Relaxed structures from a DFT study of CHCCHCCCHCO adsorbed on Ru(10-11)

They can include metastable forms and reference structures, such as a clean host or a free molecule. Learned potentials proposed many of the starting structures, and made any amorphous part.

A slab (C7H3ORu56), relaxed in rev-vdW-DF2 with the first 28 atoms held:
67
Lattice="9.7555 0 0 -4.8777 9.4871 0 0 0 22.5" pbc="T T F"
Ru 3.493 0 6
Ru 8.371 1.355 6
Ru 3.493 2.711 6
Ru -1.385 4.066 6
Ru 3.493 5.421 6
Ru -1.385 6.777 6
Ru 3.493 8.132 6
Ru 0.866 0 6.343
Ru 5.743 1.355 6.343
Ru 0.866 2.711 6.343
Ru 5.744 4.066 6.343
Ru 0.866 5.421 6.343
Ru 5.744 6.777 6.343
Ru 0.866 8.132 6.343
Ru 7.241 0 8.058
Ru 2.363 1.355 8.058
Ru 7.241 2.711 8.058
Ru 2.363 4.066 8.058
Ru -2.515 5.421 8.058
Ru 2.363 6.777 8.058
Ru -2.515 8.132 8.058
Ru 4.614 0 8.401
Ru -0.264 1.355 8.401
Ru 4.614 2.711 8.401
Ru -0.264 4.066 8.401
Ru 4.614 5.421 8.401
Ru -0.264 6.777 8.401
Ru 4.614 8.132 8.401
Ru 1.223 0.01 10.144
Ru 6.083 1.367 10.137
Ru 1.217 8.137 10.132
Ru 1.221 2.721 10.159
Ru 6.106 4.059 10.173
Ru 1.207 5.431 10.159
Ru 6.095 6.775 10.159
Ru 8.366 0.025 10.482
Ru 3.468 1.359 10.469
Ru -1.373 2.707 10.51
Ru 3.485 4.1 10.45
Ru -1.418 5.412 10.506
Ru 3.489 6.773 10.499
Ru -1.403 8.127 10.467
Ru 4.975 2.68 12.14
Ru 0.117 6.808 12.143
Ru 4.966 8.11 12.13
Ru 0.133 9.484 12.13
Ru 0.087 1.347 12.242
Ru 0.111 4.091 12.188
Ru 5.01 5.429 12.165
Ru 2.431 0.02 12.415
Ru 7.18 1.336 12.405
Ru 2.341 5.471 12.43
Ru 2.314 8.127 12.4
Ru 2.406 2.734 12.481
Ru 7.235 4.021 12.51
Ru -2.47 6.801 12.487
C 1.023 2.399 13.944
C -3.884 8.069 13.948
C 1.123 3.783 13.97
C 6.03 5.613 13.957
C -3.773 9.465 13.956
O 6.5 4.481 14.416
C 0.508 1.175 14.464
C -3.399 6.885 14.569
H 1.289 4.407 14.855
H -0.298 1.156 15.208
H -2.769 6.91 15.467

A slab (C7H3ORu56), relaxed in rev-vdW-DF2 with the first 28 atoms held:
67
Lattice="9.7555 0 0 -4.8777 9.4871 0 0 0 22.5" pbc="T T F"
Ru 3.493 0 6
Ru 8.371 1.355 6
Ru 3.493 2.711 6
Ru -1.385 4.066 6
Ru 3.493 5.421 6
Ru -1.385 6.777 6
Ru 3.493 8.132 6
Ru 0.866 0 6.343
Ru 5.743 1.355 6.343
Ru 0.866 2.711 6.343
Ru 5.744 4.066 6.343
Ru 0.866 5.421 6.343
Ru 5.744 6.777 6.343
Ru 0.866 8.132 6.343
Ru 7.241 0 8.058
Ru 2.363 1.355 8.058
Ru 7.241 2.711 8.058
Ru 2.363 4.066 8.058
Ru -2.515 5.421 8.058
Ru 2.363 6.777 8.058
Ru -2.515 8.132 8.058
Ru 4.614 0 8.401
Ru -0.264 1.355 8.401
Ru 4.614 2.711 8.401
Ru -0.264 4.066 8.401
Ru 4.614 5.421 8.401
Ru -0.264 6.777 8.401
Ru 4.614 8.132 8.401
Ru 1.23 0.011 10.117
Ru 1.248 2.703 10.116
Ru 1.22 8.118 10.136
Ru 6.08 1.359 10.15
Ru 6.112 4.066 10.151
Ru 1.241 5.438 10.175
Ru 6.109 6.79 10.17
Ru -1.388 8.153 10.441
Ru 3.48 1.371 10.498
Ru 8.361 2.704 10.463
Ru 3.497 4.097 10.512
Ru -1.39 5.42 10.463
Ru 3.479 6.769 10.511
Ru 3.467 9.479 10.481
Ru 4.977 0.015 12.142
Ru 0.126 1.359 12.128
Ru 5.007 2.707 12.139
Ru 0.155 4.06 12.103
Ru 0.101 6.76 12.193
Ru 4.967 8.143 12.23
Ru 5.032 5.392 12.251
Ru 7.226 1.362 12.414
Ru 2.364 2.658 12.42
Ru -2.566 9.479 12.404
Ru 7.306 3.968 12.484
Ru -2.488 6.85 12.463
Ru 2.286 8.271 12.47
Ru 2.392 5.374 12.588
C 4.33 6.8 13.737
C 0.405 4.974 13.905
C -1.995 5.331 13.928
C 2.954 7.04 13.895
C 6.487 5.871 14.033
C -0.699 5.756 14.378
O 1.553 4.911 14.493
C 5.163 5.893 14.471
H 2.467 7.029 14.881
H 4.769 5.243 15.262
H -0.584 6.406 15.256

A slab (C7H3ORu56), relaxed in rev-vdW-DF2 with the first 28 atoms held:
67
Lattice="9.7555 0 0 -4.8777 9.4871 0 0 0 22.5" pbc="T T F"
Ru 3.493 0 6
Ru 8.371 1.355 6
Ru 3.493 2.711 6
Ru -1.385 4.066 6
Ru 3.493 5.421 6
Ru -1.385 6.777 6
Ru 3.493 8.132 6
Ru 0.866 0 6.343
Ru 5.743 1.355 6.343
Ru 0.866 2.711 6.343
Ru 5.744 4.066 6.343
Ru 0.866 5.421 6.343
Ru 5.744 6.777 6.343
Ru 0.866 8.132 6.343
Ru 7.241 0 8.058
Ru 2.363 1.355 8.058
Ru 7.241 2.711 8.058
Ru 2.363 4.066 8.058
Ru -2.515 5.421 8.058
Ru 2.363 6.777 8.058
Ru -2.515 8.132 8.058
Ru 4.614 0 8.401
Ru -0.264 1.355 8.401
Ru 4.614 2.711 8.401
Ru -0.264 4.066 8.401
Ru 4.614 5.421 8.401
Ru -0.264 6.777 8.401
Ru 4.614 8.132 8.401
Ru 1.229 0.011 10.121
Ru 1.233 2.709 10.129
Ru 1.241 8.139 10.143
Ru 6.082 1.359 10.15
Ru 6.103 4.07 10.169
Ru 1.244 5.421 10.157
Ru 6.118 6.793 10.169
Ru -1.399 8.156 10.439
Ru 3.469 1.365 10.494
Ru -1.392 2.715 10.475
Ru 3.484 4.09 10.499
Ru -1.398 5.416 10.469
Ru 3.491 6.794 10.452
Ru 3.478 9.485 10.486
Ru 4.989 0.005 12.132
Ru 0.122 1.339 12.134
Ru 5.003 2.698 12.138
Ru 0.145 4.023 12.171
Ru 4.998 5.402 12.236
Ru 0.131 6.773 12.157
Ru 4.961 8.141 12.225
Ru 7.214 1.352 12.415
Ru 2.359 2.651 12.419
Ru -2.563 9.47 12.411
Ru 7.263 3.943 12.5
Ru 2.389 5.335 12.507
Ru 2.307 8.249 12.469
Ru -2.483 6.833 12.556
C 4.204 6.93 13.71
C 0.175 5.484 13.769
O 2.872 6.936 13.949
C 1.177 4.541 13.962
C -2.219 5.28 14.026
C 6.282 5.891 14.026
C -1.027 5.988 14.36
C 4.964 5.976 14.456
H 1.373 3.983 14.885
H 4.518 5.356 15.242
H -0.995 6.741 15.154

A slab (C7H3ORu56), relaxed in rev-vdW-DF2 with the first 28 atoms held:
67
Lattice="9.7555 0 0 -4.8777 9.4871 0 0 0 22.5" pbc="T T F"
Ru 3.493 0 6
Ru 8.371 1.355 6
Ru 3.493 2.711 6
Ru -1.385 4.066 6
Ru 3.493 5.421 6
Ru -1.385 6.777 6
Ru 3.493 8.132 6
Ru 0.866 0 6.343
Ru 5.743 1.355 6.343
Ru 0.866 2.711 6.343
Ru 5.744 4.066 6.343
Ru 0.866 5.421 6.343
Ru 5.744 6.777 6.343
Ru 0.866 8.132 6.343
Ru 7.241 0 8.058
Ru 2.363 1.355 8.058
Ru 7.241 2.711 8.058
Ru 2.363 4.066 8.058
Ru -2.515 5.421 8.058
Ru 2.363 6.777 8.058
Ru -2.515 8.132 8.058
Ru 4.614 0 8.401
Ru -0.264 1.355 8.401
Ru 4.614 2.711 8.401
Ru -0.264 4.066 8.401
Ru 4.614 5.421 8.401
Ru -0.264 6.777 8.401
Ru 4.614 8.132 8.401
Ru 6.109 4.081 10.144
Ru 1.231 5.425 10.116
Ru 6.108 6.788 10.114
Ru 1.221 8.141 10.148
Ru 6.111 1.362 10.155
Ru 1.235 2.718 10.179
Ru -3.636 9.475 10.156
Ru 3.485 4.094 10.42
Ru 8.389 0.022 10.498
Ru 3.46 1.339 10.477
Ru -1.389 2.713 10.492
Ru -1.385 5.408 10.487
Ru 3.487 6.776 10.492
Ru -1.397 8.119 10.492
Ru 0.133 6.775 12.149
Ru 5.013 8.124 12.133
Ru 0.174 9.482 12.134
Ru 0.158 1.296 12.233
Ru 5.01 2.736 12.166
Ru 4.907 5.44 12.196
Ru 0.121 4.028 12.264
Ru 2.287 5.392 12.415
Ru -2.552 6.776 12.393
Ru 2.347 8.113 12.426
Ru 7.23 1.266 12.482
Ru 2.402 2.699 12.494
Ru 7.242 4.184 12.479
Ru -2.416 9.4 12.508
C -0.48 2.703 13.786
C 7.843 2.708 13.842
C 4.419 4.246 13.808
C 5.65 3.607 13.905
C 1.685 1.561 14.032
C 0.323 1.734 14.446
O 2.399 0.567 14.48
C 6.892 3.488 14.575
H 3.668 4.279 14.607
H -0.102 1.046 15.189
H 7.147 4.087 15.457
